Relaxed crystal structures

Cs2SiAs2 (Ibam), relaxed in HSEsol:
{"group": "Ibam", "cell": {"a": 7.54, "b": 14.404, "c": 6.382}, "sites": [["Cs", "8j", 0.1681, 0.3548, 0], ["Si", "4a", 0, 0, 0.25], ["As", "8j", 0.1552, 0.091, 0]]}

Cs2As3 (Fmmm), relaxed in HSEsol:
{"group": "Fmmm", "cell": {"a": 10.336, "b": 15.64, "c": 9.612}, "sites": [["Cs", "8g", 0.271, 0, 0], ["Cs", "8f", 0.25, 0.25, 0.25], ["As", "8h", 0, 0.1516, 0], ["As", "16m", 0, 0.0754, 0.2126]]}

Cs2SnAs2 (Ibam), relaxed in HSEsol:
{"group": "Ibam", "cell": {"a": 7.694, "b": 14.608, "c": 6.909}, "sites": [["Cs", "8j", 0.1633, 0.3542, 0], ["Sn", "4a", 0, 0, 0.25], ["As", "8j", 0.1746, 0.0985, 0]]}

CsCdAs (P63/mmc), relaxed in HSEsol:
{"group": "P6_3/mmc", "cell": {"a": 4.522, "c": 11.471}, "sites": [["Cs", "2a", 0, 0, 0], ["Cd", "2d", "1/3", "2/3", 0.75], ["As", "2c", "1/3", "2/3", 0.25]]}

CsCdAs (P4/nmm), relaxed in HSEsol:
{"group": "P4/nmm", "origin": 2, "cell": {"a": 4.602, "c": 8.687}, "sites": [["Cd", "2a", 0.75, 0.25, 0], ["As", "2c", 0.25, 0.25, 0.1806], ["Cs", "2c", 0.25, 0.25, 0.6516]]}

CsZnAs (P63/mmc), relaxed in HSEsol:
{"group": "P6_3/mmc", "cell": {"a": 4.223, "c": 11.591}, "sites": [["Cs", "2a", 0, 0, 0], ["Zn", "2d", "1/3", "2/3", 0.75], ["As", "2c", "1/3", "2/3", 0.25]]}

CsCdAs (P-6m2), relaxed in HSEsol:
{"group": "P-6m2", "cell": {"a": 4.516, "c": 5.745}, "sites": [["Cs", "1a", 0, 0, 0], ["Cd", "1f", "2/3", "1/3", 0.5], ["As", "1d", "1/3", "2/3", 0.5]]}

CsCu2As (Fd-3m), relaxed in HSEsol:
{"group": "Fd-3m", "origin": 2, "cell": {"a": 10.311}, "sites": [["As", "8a", 0.125, 0.125, 0.125], ["Cu", "16c", 0, 0, 0], ["Cs", "8b", 0.375, 0.375, 0.375]]}

CsAu2As (Fd-3m), relaxed in HSEsol:
{"group": "Fd-3m", "origin": 2, "cell": {"a": 11.004}, "sites": [["As", "8a", 0.125, 0.125, 0.125], ["Au", "16c", 0, 0, 0], ["Cs", "8b", 0.375, 0.375, 0.375]]}

CsHgAs (P63/mmc), relaxed in HSEsol:
{"group": "P6_3/mmc", "cell": {"a": 4.544, "c": 11.395}, "sites": [["Cs", "2a", 0, 0, 0], ["Hg", "2d", "1/3", "2/3", 0.75], ["As", "2c", "1/3", "2/3", 0.25]]}

Cs3HgCd2As3 (P-62m), relaxed in HSEsol:
{"group": "P-62m", "cell": {"a": 7.825, "c": 5.731}, "sites": [["Cs", "3f", 0.6714, 0, 0], ["Hg", "1b", 0, 0, 0.5], ["Cd", "2d", "1/3", "2/3", 0.5], ["As", "3g", 0.3341, 0, 0.5]]}

CsMgAs (P63/mmc), relaxed in HSEsol:
{"group": "P6_3/mmc", "cell": {"a": 4.484, "c": 11.572}, "sites": [["Cs", "2a", 0, 0, 0], ["Mg", "2d", "1/3", "2/3", 0.75], ["As", "2c", "1/3", "2/3", 0.25]]}

Cs3Cd2ZnAs3 (P-62m), relaxed in HSEsol:
{"group": "P-62m", "cell": {"a": 7.643, "c": 5.782}, "sites": [["Cs", "3f", 0.6693, 0, 0], ["Zn", "1b", 0, 0, 0.5], ["Cd", "2d", "1/3", "2/3", 0.5], ["As", "3g", 0.3185, 0, 0.5]]}

Cs3Ag2SnAs3 (P-62m), relaxed in HSEsol:
{"group": "P-62m", "cell": {"a": 7.72, "c": 5.682}, "sites": [["Cs", "3f", 0.642, 0, 0], ["Sn", "1b", 0, 0, 0.5], ["Ag", "2d", "1/3", "2/3", 0.5], ["As", "3g", 0.3286, 0, 0.5]]}

Cs2CdZnAs2 (P-6m2), relaxed in HSEsol:
{"group": "P-6m2", "cell": {"a": 4.385, "c": 11.53}, "sites": [["Cs", "2g", 0, 0, 0.248], ["Zn", "1c", "1/3", "2/3", 0], ["As", "1e", "2/3", "1/3", 0], ["Cd", "1d", "1/3", "2/3", 0.5], ["As", "1f", "2/3", "1/3", 0.5]]}

FrCs2Cd3As3 (P-62m), relaxed in HSEsol:
{"group": "P-62m", "cell": {"a": 7.825, "c": 5.796}, "sites": [["Fr", "1a", 0, 0, 0], ["Cs", "2c", "1/3", "2/3", 0], ["Cd", "3g", 0.3334, 0, 0.5], ["As", "3g", 0.6659, 0, 0.5]]}
